Relaxed structures: Fm-3m Cs2SnCl6(110) on Fm-3m PbSe(110)

1 cell of Cs2SnCl6(110) on 3 of PbSe(110), with [1-10] along [1-1-2]; the film is strained by +3.5% and +3.5% in the plane and −1.5% along its normal. The learned potential PET-MAD placed the film on the substrate, for up to three pairs of terminations. DFT then relaxed up to 6 Å on each side of the interface, with the rest of the substrate held and the rest of the film rigid, and the same atoms of each slab alone.

The interface (30 Cl, 10 Cs, 33 Pb, 33 Se and 5 Sn atoms), relaxed in r2SCAN+rVV10:
111
Lattice="4.3452 6.145 0 -8.6904 6.145 0 0 0 56" pbc="T T F"
Se -0.003 2.986 7.024
Se -4.348 9.132 7.024
Se -0.003 9.132 7.024
Pb 0.002 0.197 7.061
Pb -4.344 6.342 7.061
Pb 0.002 6.342 7.061
Pb -2.175 3.083 8.967
Pb 2.17 3.083 8.967
Se -6.516 6.138 8.991
Se -2.171 6.138 8.991
Se 2.174 6.138 8.991
Pb -2.175 9.228 8.967
Pb 0.001 0.026 11.375
Se 0.002 3.039 11.375
Pb -4.344 6.171 11.375
Pb 0.001 6.171 11.375
Se -4.343 9.184 11.375
Se 0.002 9.185 11.375
Pb -2.173 3.072 13.457
Pb 2.173 3.073 13.457
Se -6.518 6.145 13.457
Se -2.173 6.145 13.457
Se 2.173 6.145 13.457
Pb -2.173 9.217 13.457
Pb 0 0 15.63
Se -4.345 3.072 15.63
Se 0 3.072 15.63
Pb -4.345 6.145 15.63
Pb 0 6.145 15.63
Se -4.345 9.217 15.63
Pb -2.173 3.072 17.802
Pb 2.173 3.073 17.802
Se -6.518 6.145 17.802
Se -2.173 6.145 17.802
Se 2.173 6.145 17.802
Pb -2.173 9.217 17.802
Pb 0 0 19.975
Se -4.345 3.072 19.975
Se 0 3.072 19.975
Pb -4.345 6.145 19.975
Pb 0 6.145 19.975
Se -4.345 9.217 19.975
Pb -2.173 3.072 22.147
Pb 2.173 3.073 22.147
Se -6.518 6.145 22.147
Se -2.173 6.145 22.147
Se 2.173 6.145 22.147
Pb -2.173 9.217 22.147
Se -4.356 3.111 24.237
Se 0.006 3.116 24.236
Pb -4.347 6.053 24.237
Pb -0.005 6.055 24.224
Se -4.327 9.268 24.241
Pb -4.336 12.201 24.225
Pb -2.177 3.019 26.612
Se -6.52 6.118 26.608
Se -2.189 6.127 26.576
Se 2.189 6.127 26.635
Pb -6.487 9.153 26.617
Pb -2.171 9.156 26.667
Se 0.015 3.144 28.494
Pb -4.342 5.922 28.482
Pb 0.027 5.958 28.538
Se -4.32 3.117 28.614
Se -4.351 9.226 28.629
Pb -4.366 12.043 28.591
Cl 1.69 4.88 31.204
Cl -0.694 1.636 31.349
Cs -6.137 7.975 32.895
Cs -1.568 4.605 32.98
Sn 2.649 6.292 32.98
Cl 0.605 7.66 32.998
Cl -4.013 11.035 32.971
Cl 1.639 4.807 34.674
Cl -4.866 4.873 34.726
Cl -2.871 7.693 34.727
Cl -0.723 1.541 34.774
Cl -1.869 4.867 36.495
Sn -3.877 6.288 36.474
Cl -5.883 7.707 36.471
Cs 0.425 7.844 36.51
Cs -3.835 10.869 36.502
Cl -4.887 4.864 38.202
Cl -2.87 7.717 38.199
Cl -0.695 1.569 38.344
Cl 1.63 4.867 38.34
Cs -1.682 4.738 40.063
Sn 2.638 6.29 40.064
Cl 0.629 7.723 40.062
Cs -6.077 7.846 40.063
Cl -4.04 11.006 40.064
Cl -0.698 1.572 41.782
Cl 1.631 4.864 41.785
Cl -4.888 4.867 41.923
Cl -2.868 7.714 41.927
Cl -1.874 4.865 43.642
Cl -5.885 7.713 43.644
Cs 0.448 7.844 43.648
Cs -3.855 10.884 43.649
Sn -3.879 6.289 43.651
Cl -4.874 4.883 45.404
Cl -2.883 7.694 45.404
Cl -0.706 1.544 45.474
Cl 1.644 4.881 45.474
Cs -1.533 4.63 47.163
Cl 0.637 7.707 47.2
Cs -6.217 7.947 47.174
Cl -4.05 11.008 47.205
Sn 2.639 6.285 47.26
Cl -0.683 1.589 48.914
Cl 1.611 4.837 48.912

The strained slab of Fm-3m Cs2SnCl6(110) alone (30 Cl, 10 Cs and 5 Sn atoms), relaxed in r2SCAN+rVV10:
45
Lattice="4.3452 6.145 0 -8.6904 6.145 0 0 0 30.72" pbc="T T F"
Cl -0.683 1.594 6.509
Cl 1.612 4.843 6.51
Sn 2.64 6.29 8.163
Cl 0.639 7.712 8.222
Cl -4.048 11.014 8.219
Cs -1.533 4.638 8.261
Cs -6.216 7.951 8.25
Cl -0.707 1.55 9.949
Cl -4.872 4.889 10.02
Cl 1.645 4.887 9.95
Cl -2.883 7.701 10.019
Cl -1.871 4.873 11.782
Sn -3.878 6.296 11.774
Cl -5.886 7.718 11.779
Cs 0.448 7.85 11.777
Cs -3.853 10.891 11.776
Cl -4.886 4.87 13.499
Cl -2.869 7.724 13.496
Cl -0.694 1.575 13.641
Cl 1.631 4.874 13.637
Cs -1.681 4.745 15.36
Sn 2.639 6.296 15.361
Cl 0.63 7.729 15.359
Cs -6.076 7.853 15.361
Cl -4.039 11.012 15.361
Cl -0.696 1.578 17.079
Cl 1.632 4.87 17.082
Cl -4.887 4.874 17.221
Cl -2.867 7.72 17.224
Cl -1.873 4.872 18.939
Sn -3.878 6.296 18.948
Cl -5.884 7.72 18.942
Cs 0.449 7.85 18.945
Cs -3.854 10.891 18.947
Cl -4.873 4.889 20.701
Cl -2.882 7.7 20.701
Cl -0.705 1.551 20.771
Cl 1.645 4.888 20.771
Cs -1.532 4.636 22.46
Cl 0.638 7.714 22.498
Cs -6.216 7.954 22.471
Cl -4.049 11.015 22.502
Sn 2.64 6.291 22.557
Cl -0.682 1.595 24.211
Cl 1.612 4.844 24.209
